Relaxed structures: amorphous B44Ca30Al26 oxide

A learned potential made each cell by melting and quenching, and DFT then relaxed it at 0 K.

A cell of the glass, with its volume free (Al11B19Ca13O58), relaxed in r2SCAN+rVV10:
101
Lattice="10.6203 0 0 0 10.6203 0 0 0 10.6203" pbc="T T T"
O 3.416 1.6 0.065
O 9.614 9.048 0.113
O 1.703 8.624 0.432
B 7.566 3.655 0.62
O 10.109 5.908 0.648
O 7.587 10.376 0.787
O 7.272 4.915 0.919
B 4.231 1.48 1.105
B 8.689 9.533 1.116
Ca 1.723 2.692 1.165
O 7.331 2.471 1.317
O 5.854 8.505 1.275
O 5.06 0.432 1.378
Ca 1.768 6.497 1.36
Al 0.414 9.32 1.408
Ca 3.576 9.232 1.622
O 8.158 8.187 1.844
B 9.892 5.361 1.871
O 4.064 2.497 2.12
O 9.516 10.195 2.111
O 1.444 0.077 2.17
O 10.43 4.143 2.169
B 6.691 7.964 2.198
O 0.069 7.886 2.443
B 9.328 7.588 2.835
O 9.19 6.121 2.851
O 3.022 7.386 2.937
Ca 6.36 1.218 3.043
Ca 7.02 5.157 3.096
B 0.875 0.748 3.241
B 4.324 3.334 3.186
O 6.403 7.187 3.209
O 0.894 2.115 3.309
O 3.284 4.153 3.525
O 5.607 3.36 3.703
Al 0.018 3.582 3.944
Al 9.339 9.912 3.861
B 2.972 8.061 4.075
O 9.075 8.208 4.108
O 3.606 9.349 4.07
O 1.197 4.965 4.237
O 0.26 0.039 4.278
O 7.956 0.248 4.279
O 8.873 3.904 4.277
B 2.51 4.717 4.558
O 4.232 0.857 4.887
Ca 0.091 6.927 5.014
B 3.481 10.353 5.01
B 6.151 3.234 5.245
O 2.303 7.678 5.213
O 6.924 2.033 5.267
B 8.337 4.616 5.281
B 7.902 1.052 5.425
O 6.942 4.483 5.478
O 0.128 3.046 5.735
O 3.004 4.918 5.807
O 8.979 5.644 5.937
O 5.016 3.259 6.048
O 2.611 10.252 6.088
Ca 0.555 0.92 6.365
Al 4.177 1.781 6.411
O 8.703 0.774 6.462
Al 1.897 8.7 6.579
O 0.169 8.648 6.751
B 10.44 3.688 6.899
Ca 5.216 5.388 7.016
O 2.623 2.268 7.077
Al 2.452 4.007 7.222
O 7.461 7.847 7.208
O 0.793 4.433 7.546
Al 8.415 6.37 7.455
O 9.286 3.491 7.604
O 4.872 0.861 7.757
Ca 8.832 9.744 7.947
O 6.433 2.604 8.138
O 5.243 7.518 8.056
O 2.555 8.393 8.144
O 7.217 5.299 8.202
B 6.494 8.068 8.182
Al 7.745 3.648 8.372
B 5.874 1.435 8.495
O 3.442 4.788 8.467
O 0.526 0.163 8.589
O 9.578 6.622 8.699
Ca 2.881 0.334 8.949
Al 3.899 7.94 9.151
Ca 0.512 8.204 9.171
O 6.918 8.772 9.292
B 10.477 1.083 9.405
O 9.113 0.871 9.49
O 6.338 0.821 9.645
Ca 10.499 4.357 9.642
B 3.013 5.279 9.701
O 0.476 2.117 10.023
O 8.235 3.302 10.046
O 4.326 9.402 9.989
O 3.464 6.523 10.119
O 2.081 4.653 10.485
Ca 8.174 6.858 10.467
Al 7.825 1.359 10.558
Al 5.977 9.812 10.599

A cell of the glass, with its volume free (Al11B19Ca13O58), relaxed in r2SCAN+rVV10:
101
Lattice="10.673 0 0 0 10.673 0 0 0 10.673" pbc="T T T"
O 1.934 7.982 0.051
O 7.491 9.138 0.113
Al 5.89 3.01 0.225
O 7.395 3.875 0.293
B 1.542 0.974 0.426
O 1.289 4.391 0.423
O 2.87 1.129 0.473
O 4.192 8.441 0.467
O 6.49 1.507 0.946
O 6.63 7.07 0.853
B 4.4 4.934 0.973
Ca 4.751 0.01 1.226
O 0.829 0.251 1.388
O 9.325 1.376 1.369
O 4.666 3.612 1.366
Ca 8.388 5.548 1.448
Al 5.037 7.354 1.554
B 10.135 0.33 1.775
Ca 0.555 8.454 1.96
Al 0.893 4.581 2.145
O 4.353 5.829 2.057
Al 7.778 1.487 2.156
Ca 7.684 8.891 2.436
O 1.369 6.248 2.455
O 9.428 7.293 2.468
O 9.674 10 2.52
O 9.951 4.361 2.791
O 5.328 8.564 2.78
O 2.015 3.477 2.962
O 6.986 0.269 3.196
O 2.564 8.062 3.316
B 2.196 6.746 3.38
O 3.868 0.005 3.592
O 7.928 2.569 3.62
O 7.666 6.408 3.601
B 8.978 6.909 3.665
B 1.625 2.493 3.814
Al 4.009 8.944 3.84
Ca 4.299 4.326 3.994
Al 9.55 3.264 4.098
B 3.851 1.236 4.158
O 0.343 2.199 4.17
Al 6.732 1.464 4.44
O 5.008 1.965 4.42
O 2.579 5.871 4.425
O 2.65 1.826 4.514
O 5.105 6.472 4.849
O 9.631 7.157 4.831
Al 6.821 6.332 5.121
O 4.098 8.501 5.528
B 1.98 5.591 5.63
O 9.576 3.624 5.826
O 7.033 4.832 5.874
B 4.539 7.212 5.872
O 1.908 4.267 6.044
O 9.218 0.313 6.136
O 6.976 1.133 6.126
B 9.048 7.49 6.106
O 7.587 7.632 6.073
O 1.517 6.585 6.401
B 10.169 9.957 6.385
Ca 0.539 2.016 6.523
O 4.247 3.985 6.497
O 0.771 10.349 6.471
B 7.947 0.323 6.697
Al 8.516 4.667 6.74
O 9.733 8.668 6.661
B 2.973 3.624 6.756
O 9.422 6.292 7.085
Ca 2.34 8.862 7.081
O 4.604 6.933 7.186
Ca 4.977 1.896 7.316
Ca 6.016 8.742 7.497
O 4.172 10.423 7.471
O 2.614 2.605 7.586
Al 0.419 6.253 7.729
O 7.634 10.249 7.769
O 7.858 4.277 8.277
Ca 5.666 5.182 8.375
O 0.822 7.738 8.601
O 0.859 4.938 8.805
B 4.211 10.208 8.814
Ca 9.089 8.592 8.938
O 6.923 7.475 9.159
O 3.123 9.367 9.243
O 9.284 2.163 9.278
O 5.257 2.86 9.289
O 5.232 10.541 9.603
O 9.85 10.577 9.59
B 10.193 1.187 9.684
Al 8.595 3.721 9.703
Ca 7.516 0.5 9.806
Ca 2.926 3.16 9.876
B 0.763 7.783 9.98
O 0.818 1.605 10.067
B 0.418 4.742 10.097
O 9.76 4.83 10.391
O 4.294 5.28 10.356
B 6.969 7.911 10.444
B 3.115 8.561 10.357
O 10.295 7.675 10.636

A cell of the glass, with its volume free (Al11B19Ca13O58), relaxed in r2SCAN+rVV10:
101
Lattice="10.6548 0 0 0 10.6548 0 0 0 10.6548" pbc="T T T"
O 9.982 1.02 0.147
O 1.597 1.656 0.243
B 5.867 9.318 0.164
O 3.379 3.121 0.34
B 0.658 0.643 0.453
O 4.371 5.228 0.542
B 2.976 1.808 0.61
B 9.267 2.174 0.619
B 4.573 3.891 0.588
O 10.341 7.122 0.68
O 5.783 3.329 0.802
Al 8.6 7.15 0.828
O 0.792 10.065 0.897
O 3.185 7.896 1.015
O 3.721 0.853 1.138
O 7.815 5.661 1.137
O 5.914 8.595 1.358
Ca 6.018 1.256 1.563
O 8.538 1.974 1.76
O 2.087 5.969 1.818
B 3.1 6.918 1.984
Ca 5.802 6.11 2.094
Al 0.572 6.825 2.121
O 8.248 8.343 2.106
Ca 2.6 9.85 2.308
Ca 9.329 10.442 2.343
B 6.807 8.816 2.468
Ca 8.669 4.153 2.582
O 6.969 10.168 2.993
O 1.042 8.145 3.139
O 10.605 5.494 3.155
O 3.809 6.925 3.153
O 6.506 7.865 3.542
O 1.783 1.952 3.641
O 0.759 10.501 3.576
O 6.654 4.755 3.725
O 5.905 1.83 3.779
O 3.94 3.792 4.078
Al 8.26 7.965 4.08
O 9.659 9.023 4.149
B 0.46 9.062 4.139
B 0.899 1.067 4.21
O 3.731 9.985 4.244
Al 5.627 3.449 4.308
Ca 2.326 5.496 4.339
B 10.112 5.931 4.386
O 8.758 6.271 4.352
Al 6.736 0.473 4.5
Al 2.863 2.633 4.81
O 8.95 3.803 4.925
Ca 4.754 8.099 4.947
B 4.243 0.127 5.178
O 8.254 0.916 5.151
O 0.174 1.411 5.306
Al 7.609 4.941 5.278
O 0.321 6.172 5.387
O 1.002 8.934 5.437
Al 9.302 2.243 5.596
O 3.542 1.246 5.719
O 7.767 8.444 5.717
O 5.522 10.448 5.674
O 6.335 3.657 5.95
O 2.205 3.808 5.974
Al 0.853 7.507 6.446
O 7.329 6.19 6.539
Ca 9.712 9.969 6.492
O 2.608 6.985 6.575
B 7.457 7.55 6.67
B 2.071 3.534 7.317
O 4.799 6.573 7.323
B 3.492 1.334 7.356
O 9.306 2.33 7.365
Al 5.864 3.072 7.527
B 3.436 6.737 7.622
O 10.398 7.983 7.648
O 4.803 1.736 7.715
O 2.462 2.255 7.735
O 3.219 0 7.825
O 7.121 8.207 7.87
B 8.248 1.656 7.987
O 8.224 0.323 8.07
B 5.584 5.811 8.219
O 0.789 0.077 8.34
O 1.468 4.268 8.273
Ca 6.02 10.462 8.303
O 5.361 4.495 8.397
O 7.225 2.48 8.477
B 2.046 10.226 8.453
Ca 0.342 2.269 8.865
O 3.118 6.728 8.96
B 7.239 7.5 9.038
O 6.503 6.33 9.145
O 2.208 9.157 9.313
Ca 10.511 8.855 9.609
O 5.067 8.794 9.794
O 8.117 7.889 9.971
Al 3.456 8.162 9.961
Ca 7.328 4.247 10.066
Ca 2.266 5.042 10.25
O 9.399 3.323 10.594
O 6.518 10.462 10.597

A cell of the glass, with its volume free (Al11B19Ca13O58), relaxed in r2SCAN+rVV10:
101
Lattice="10.771 0 0 0 10.771 0 0 0 10.771" pbc="T T T"
O 3.131 8.299 0.064
O 5.681 3.438 0.278
O 8.172 7.704 0.255
Al 8.59 9.395 0.325
O 2.747 1.93 0.359
O 4.154 6.135 0.402
O 10.36 9.312 0.515
O 1.333 0.052 0.698
B 3.536 7.232 0.897
Ca 3.317 4.06 1.029
B 2.437 0.88 1.119
O 7.605 2.206 1.077
B 6.747 3.25 1.163
B 0.238 10.235 1.344
Ca 10.221 6.385 1.464
Ca 6.507 6.56 1.46
O 1.002 4.518 1.646
B 0.333 3.459 1.89
O 7.966 9.877 1.893
O 6.861 4.22 2.119
O 3.089 0.415 2.237
O 10.429 2.447 2.15
O 3.269 7.454 2.215
B 6.597 9.765 2.285
O 5.955 0.197 2.47
O 6.106 8.54 2.572
O 10.733 10.371 2.639
O 4.329 2.791 2.735
Ca 8.689 1.1 2.874
O 8.488 6.479 2.861
Al 4.544 1.055 3.026
O 3.954 5.086 3.082
Ca 2.068 9.28 3.073
O 0.584 7.455 3.335
B 4.534 3.924 3.494
Al 7.082 3.897 3.807
Al 3.75 6.81 3.798
Ca 9.463 8.786 3.843
B 8.039 6.503 4.157
B 0.896 6.558 4.333
O 8.025 2.606 4.36
O 3.832 8.671 4.421
O 5.443 3.861 4.531
O 4.554 0.861 4.732
O 7.413 5.356 4.699
O 8.095 10.452 4.697
O 2.25 6.476 4.761
O 10.725 5.791 4.93
O 8.001 7.594 4.918
Ca 6.186 8.887 4.967
O 4.77 6.438 5.211
B 3.341 9.447 5.422
O 2.022 9.807 5.393
B 8.893 10.726 5.766
O 10.071 9.981 5.892
B 4.687 0.522 6.018
Al 6.01 5.272 5.953
Al 8.162 2.651 6.109
Al 3.236 5.725 6.18
O 1.855 4.449 6.353
Al 0.051 4.809 6.371
O 4.221 9.997 6.375
O 8.642 1.014 6.626
O 9.618 3.55 6.562
Al 0.84 9.834 6.708
O 3.229 2.533 6.826
O 6.751 3.558 6.775
O 4.55 4.756 6.94
O 5.341 1.201 6.998
O 6.768 8.702 7.098
Al 4.978 3 7.172
B 2.159 3.313 7.153
O 6.762 6.275 7.267
O 1.125 8.296 7.504
O 2.938 6.728 7.616
B 7.226 7.546 7.572
O 10.468 5.735 7.801
B 1.757 7.235 8.041
O 1.02 0.117 8.081
Ca 10.281 1.809 8.121
O 1.366 3.043 8.204
Ca 8.391 4.723 8.499
Ca 6.013 10.215 8.534
O 8.139 7.581 8.668
Ca 2.864 1.36 8.837
O 4.641 3.194 8.983
Ca 4.936 6.099 8.964
B 0.014 6.051 9.098
O 8.631 2.657 9.276
O 1.21 6.798 9.283
O 3.638 10.083 9.411
O 5.272 8.344 9.715
Ca 1.317 9.304 9.669
O 6.049 1.452 9.762
B 5.454 2.653 9.912
B 7.789 7.026 9.881
O 7.022 5.912 10.034
B 4.085 8.931 9.968
O 8.157 10.602 9.953
O 9.99 5.724 10.116
Al 7.774 1.512 10.199

A cell of the glass, with its volume free (Al12B18Ca12O57), relaxed in r2SCAN+rVV10:
99
Lattice="10.4487 0 0 0 10.4487 0 0 0 10.4487" pbc="T T T"
O 2.668 7.976 0.338
O 9.024 3.25 0.414
Al 1.988 3.616 0.406
Ca 8.34 0.848 0.461
O 8.501 6.68 0.503
Ca 4.641 1.058 0.626
O 9.26 9.184 0.584
O 6.401 9.945 0.651
O 1.029 5.088 1.173
O 5.462 6.498 1.291
O 1.732 0.146 1.417
O 4.957 3.022 1.473
Al 9.336 7.692 1.647
Al 1.896 8.859 1.68
Ca 3.198 6.12 1.785
O 7.006 4.777 1.906
B 6.063 9.587 1.926
Al 8.265 3.589 1.978
O 0.573 7.821 1.966
O 1.601 2.823 2.133
O 4.656 9.523 2.146
B 6.357 5.969 2.178
O 7.747 1.968 2.337
Al 0.759 4.29 2.676
B 4.918 3.392 2.761
Al 1.764 1.239 2.88
O 6.956 9.417 2.914
O 2.817 8.394 3.12
O 9.522 4.138 3.164
O 4.198 4.523 3.159
O 8.937 7.129 3.295
B 4.077 8.958 3.327
O 6.627 6.611 3.374
O 5.481 2.602 3.752
O 0.4 0.93 3.929
O 3.135 0.864 3.91
O 1.678 5.134 3.888
B 7.881 6.523 3.936
Al 7.228 1.711 3.999
Ca 0.76 7.278 4.182
B 9.911 0.013 4.42
O 4.732 8.861 4.467
O 8.597 0.367 4.59
Al 3.189 4.531 4.615
Al 6.385 9.464 4.596
Al 4.411 1.657 4.935
Al 8.987 4.245 4.881
O 0.017 9.269 4.881
O 6.087 0.711 5.009
O 7.916 2.937 5.05
O 8.077 5.759 5.073
O 3.396 3.061 5.499
O 3.509 5.842 5.727
Ca 1.934 0.002 5.79
O 7.161 8.548 5.845
O 10.235 4.192 6.113
O 0.265 6.566 6.292
B 0.537 5.259 6.505
O 4.002 0.901 6.611
Ca 8.417 1.467 6.695
B 2.824 5.955 6.86
Ca 9.427 8.354 6.871
B 6.663 7.97 6.992
Ca 6.687 5.222 7.146
O 5.394 7.365 7.114
O 10.185 0.118 7.164
O 1.779 5.01 7.207
O 3.66 9.092 7.158
B 4.442 10.216 7.219
O 7.254 3.053 7.729
Ca 2.961 2.942 7.83
O 3.063 6.887 7.81
B 4.181 7.841 7.763
O 5.683 10.101 7.837
O 7.576 7.668 7.945
B 0.463 0.415 8.221
O 1.684 0.984 8.178
O 5.064 3.801 8.195
B 6.055 2.868 8.279
B 6.461 0.533 8.557
O 7.767 0.366 8.709
O 5.775 1.683 9.063
O 10.44 8.199 9.11
O 4.479 8.046 9.228
O 7.144 5.524 9.407
O 9.522 5.127 9.452
Ca 1.32 6.233 9.492
O 0.142 0.094 9.614
O 0.635 3.361 9.636
O 3.301 10.021 9.801
B 8.352 5.758 9.941
B 3.494 8.688 9.937
B 10.056 9.172 9.909
Al 1.942 0.69 10.042
B 9.886 3.885 9.987
Ca 6.625 7.855 9.996
O 2.834 2.157 10.251
O 3.106 4.881 10.276
Ca 5.297 4.59 10.376

A cell of the glass, with its volume free (Al11B19Ca13O58), relaxed in r2SCAN+rVV10:
101
Lattice="10.6572 0 0 0 10.6572 0 0 0 10.6572" pbc="T T T"
Al 6.943 1.214 0.138
B 4.862 2.024 0.24
O 3.607 2.55 0.175
O 6.661 5.689 0.211
B 3.576 4.003 0.543
Al 10.547 7.075 0.544
O 3.369 8.577 0.617
O 10.574 8.853 0.555
O 2.017 4.233 0.656
O 5.242 0.852 0.869
B 9.046 2.363 1.03
O 10.348 1.897 1.21
Ca 2.937 6.463 1.196
O 9.454 5.786 1.353
O 2.368 0.008 1.504
O 8.714 3.663 1.518
B 3.081 9.501 1.543
O 7.938 1.379 1.68
B 9.917 9.202 1.668
O 4.13 4.204 1.859
O 8.699 8.527 1.922
B 9.588 4.603 2.107
O 0.836 7.11 2.186
Ca 6.181 5.671 2.469
O 6.472 8.25 2.557
O 10.348 10.071 2.636
Al 10.504 1.142 2.786
B 7.724 8.704 2.873
O 3.609 9.375 2.858
Ca 1.923 3.673 2.989
B 7.902 1.348 3.101
O 10.455 4.402 3.091
O 4.404 6.86 3.313
Al 2.569 0.203 3.393
O 1.38 1.544 3.379
Ca 4.981 2.629 3.449
B 1.072 6.694 3.448
O 2.295 5.931 3.537
Al 5.001 8.514 3.485
O 6.734 1.063 3.725
O 9.066 1.597 3.754
O 7.907 5.405 3.956
O 8.011 9.32 4.084
B 3.427 6.456 4.216
O 3.821 1.002 4.365
O 5.835 4.383 4.496
O 0.439 6.986 4.623
B 7.167 4.577 4.75
Ca 10.226 9.074 4.728
O 3.122 3.258 4.798
O 1.822 9.956 4.804
O 5.41 9.335 4.927
Al 6.795 10.363 4.902
Ca 9.836 5.091 5.237
B 3.316 1.984 5.438
O 3.508 6.607 5.524
B 1.287 0.36 5.598
O 7.807 3.894 5.81
O 10.634 0.252 5.894
O 2.122 1.322 6.097
Ca 9.201 1.833 6.312
Ca 4.029 4.499 6.387
Ca 3.922 10.252 6.361
O 7.227 0.355 6.456
O 4.345 2.076 6.477
Ca 1.709 7.185 6.819
O 10.529 3.597 7.02
O 1.811 5.009 7.236
O 8.783 5.96 7.173
Al 7.826 4.508 7.517
O 10.328 8.416 7.608
B 0.875 4.157 7.735
O 2.53 9.024 7.685
O 5.535 9.297 7.777
Ca 5.842 2.125 7.966
O 6.094 4.61 8.041
O 7.489 8.229 8.028
Al 7.412 10.087 7.97
O 8.029 2.682 8.063
Al 9.023 7.336 8.181
B 6.075 8.098 8.154
B 10.3 9.735 8.156
O 9.137 10.398 8.233
B 2.134 10.043 8.472
O 0.774 10.341 8.705
O 5.406 7.154 8.837
O 3.029 0.252 9.049
O 1.004 3.875 9.181
B 8.47 3.033 9.29
O 6.725 0.191 9.41
O 8.638 4.373 9.404
Al 5.548 5.492 9.506
O 9.201 6.955 9.872
Ca 4.681 9.665 9.871
B 1.359 4.764 10.179
O 4.024 4.975 10.211
O 1.093 6.11 10.245
O 8.571 2.115 10.302
O 5.935 2.65 10.285
Ca 1.557 1.408 10.389
Al 8.354 5.602 10.62
